Relaxed surfaces of HO5Mg5F (P-3m1)

Miller indices refer to the conventional cell with roughly a = 3.0 Å, c = 57.2 Å. A slab's termination, or an adsorbate's site, needn't be the most stable one. Unless it was free, the lattice is the bulk crystal's, which may come from another functional.

A (0001) slab (4 F, 4 H, 20 Mg and 20 O atoms), relaxed in r2SCAN+rVV10:
48
Lattice="2.9877 0 0 -1.4938 2.5874 0 0 0 69.6759" pbc="T T F"
F 0 1.725 7.048
Mg 0 0 8.012
O 1.494 0.862 9.078
H 1.494 0.862 10.03
F 1.494 0.862 12.193
Mg 0 1.725 13.14
O 0 0 14.354
Mg 1.494 0.862 15.563
O 0 1.725 16.771
Mg 0 0 17.98
O 1.494 0.862 19.188
Mg 0 1.725 20.397
O 0 0 21.605
Mg 1.494 0.862 22.814
O 0 1.725 24.022
Mg 0 0 25.231
O 1.494 0.862 26.439
Mg 0 1.725 27.648
O 0 0 28.856
Mg 1.494 0.862 30.065
O 0 1.725 31.275
Mg 0 0 32.49
O 1.494 0.862 33.557
H 1.494 0.862 34.516
H 0 1.725 35.16
O 0 1.725 36.119
Mg 0 0 37.186
O 1.494 0.862 38.401
Mg 0 1.725 39.611
O 0 0 40.819
Mg 1.494 0.862 42.028
O 0 1.725 43.237
Mg 0 0 44.445
O 1.494 0.862 45.654
Mg 0 1.725 46.862
O 0 0 48.07
Mg 1.494 0.862 49.279
O 0 1.725 50.487
Mg 0 0 51.696
O 1.494 0.862 52.904
Mg 0 1.725 54.113
O 0 0 55.322
Mg 1.494 0.862 56.536
F 0 1.725 57.483
H 0 1.725 59.646
O 0 1.725 60.598
Mg 0 0 61.664
F 1.494 0.862 62.628

A (0001) slab (4 F, 4 H, 20 Mg and 20 O atoms), relaxed in r2SCAN+rVV10:
48
Lattice="2.9877 0 0 -1.4938 2.5874 0 0 0 71.4763" pbc="T T F"
H 0 1.725 7.083
O 0 1.725 8.037
Mg 0 0 9.089
O 1.494 0.862 10.312
Mg 0 1.725 11.516
O 0 0 12.731
Mg 1.494 0.862 13.933
O 0 1.725 15.148
Mg 0 0 16.35
O 1.494 0.862 17.564
Mg 0 1.725 18.766
O 0 0 19.981
Mg 1.494 0.862 21.183
O 0 1.725 22.398
Mg 0 0 23.599
O 1.494 0.862 24.814
Mg 0 1.725 26.016
O 0 0 27.232
Mg 1.494 0.862 28.439
F 0 1.725 29.394
H 0 1.725 31.532
O 0 1.725 32.485
Mg 0 0 33.551
F 1.494 0.862 34.513
F 0 1.725 36.963
Mg 0 0 37.925
O 1.494 0.862 38.992
H 1.494 0.862 39.944
F 1.494 0.862 42.083
Mg 0 1.725 43.038
O 0 0 44.244
Mg 1.494 0.862 45.46
O 0 1.725 46.662
Mg 0 0 47.877
O 1.494 0.862 49.079
Mg 0 1.725 50.294
O 0 0 51.495
Mg 1.494 0.862 52.71
O 0 1.725 53.912
Mg 0 0 55.127
O 1.494 0.862 56.329
Mg 0 1.725 57.544
O 0 0 58.745
Mg 1.494 0.862 59.96
O 0 1.725 61.164
Mg 0 0 62.388
O 1.494 0.862 63.439
H 1.494 0.862 64.393

A (0001) slab (8 F, 8 H, 40 Mg and 40 O atoms), relaxed in r2SCAN+rVV10 with the first 50 atoms held:
96
Lattice="2.9877 0 0 -1.4938 2.5874 0 0 0 127.4601" pbc="T T F"
H 1.494 0.862 34.524
H 0 1.725 35.152
O 0 1.725 36.112
Mg 0 0 37.174
O 1.494 0.862 38.386
Mg 0 1.725 39.593
O 0 0 40.798
Mg 1.494 0.862 42.003
O 0 1.725 43.207
Mg 0 0 44.412
O 1.494 0.862 45.617
Mg 0 1.725 46.822
O 0 0 48.027
Mg 1.494 0.862 49.231
O 0 1.725 50.436
Mg 0 0 51.641
O 1.494 0.862 52.846
Mg 0 1.725 54.051
O 0 0 55.256
Mg 1.494 0.862 56.466
F 0 1.725 57.408
H 0 1.725 59.544
O 0 1.725 60.496
Mg 0 0 61.558
F 1.494 0.862 62.516
F 0 1.725 64.944
Mg 0 0 65.902
O 1.494 0.862 66.964
H 1.494 0.862 67.916
F 1.494 0.862 70.052
Mg 0 1.725 70.994
O 0 0 72.204
Mg 1.494 0.862 73.409
O 0 1.725 74.614
Mg 0 0 75.819
O 1.494 0.862 77.024
Mg 0 1.725 78.229
O 0 0 79.433
Mg 1.494 0.862 80.638
O 0 1.725 81.843
Mg 0 0 83.048
O 1.494 0.862 84.253
Mg 0 1.725 85.458
O 0 0 86.662
Mg 1.494 0.862 87.867
O 0 1.725 89.074
Mg 0 0 90.286
O 1.494 0.862 91.349
H 1.494 0.862 92.308
H 0 1.725 92.936
F 0 1.725 7.084
Mg 0 0 8.047
O 1.494 0.862 9.113
H 1.494 0.862 10.066
F 1.494 0.862 12.225
Mg 0 1.725 13.171
O 0 0 14.384
Mg 1.494 0.862 15.591
O 0 1.725 16.798
Mg 0 0 18.006
O 1.494 0.862 19.213
Mg 0 1.725 20.42
O 0 0 21.627
Mg 1.494 0.862 22.834
O 0 1.725 24.041
Mg 0 0 25.248
O 1.494 0.862 26.455
Mg 0 1.725 27.662
O 0 0 28.869
Mg 1.494 0.862 30.077
O 0 1.725 31.285
Mg 0 0 32.499
O 1.494 0.862 33.565
O 0 1.725 93.896
Mg 0 0 94.961
O 1.494 0.862 96.175
Mg 0 1.725 97.383
O 0 0 98.591
Mg 1.494 0.862 99.798
O 0 1.725 101.005
Mg 0 0 102.212
O 1.494 0.862 103.419
Mg 0 1.725 104.626
O 0 0 105.833
Mg 1.494 0.862 107.04
O 0 1.725 108.247
Mg 0 0 109.455
O 1.494 0.862 110.662
Mg 0 1.725 111.869
O 0 0 113.076
Mg 1.494 0.862 114.289
F 0 1.725 115.235
H 0 1.725 117.395
O 0 1.725 118.347
Mg 0 0 119.413
F 1.494 0.862 120.376
